Relaxed structures from a DFT study of gaseous HfF2Cl2; name: dichlorodifluorohafnium

They can include metastable forms and fragments. An ion may have rearranged or come apart. Learned potentials proposed many of the starting structures.

The neutral form of HfF2Cl2 (2 Cl, 2 F and 1 Hf atoms, singlet), relaxed in ωB97X-D3(BJ):
5
pbc="F F F"
Hf 0.021 -0.049 -0.065
F 0.471 -1.884 0.013
F 0.105 0.497 -1.874
Cl 1.548 1.185 1.189
Cl -2.145 0.251 0.738

The cation of HfF2Cl2 (2 Cl, 2 F and 1 Hf atoms, charge +1, doublet), relaxed in ωB97X-D3(BJ):
5
pbc="F F F"
Hf 0.103 -0.28 -0.26
F 0.459 -2.034 0.238
F 0.256 0.064 -2.08
Cl 0.89 1.441 1.22
Cl -1.707 0.809 0.883

The anion of HfF2Cl2 (2 Cl, 2 F and 1 Hf atoms, charge -1, doublet), relaxed in ωB97X-D3(BJ):
5
pbc="F F F"
Hf 0.042 -0.085 -0.098
F -0.14 -2.015 -0.349
F 1.096 0.185 -1.723
Cl 1.109 1.767 1.107
Cl -2.107 0.148 1.063
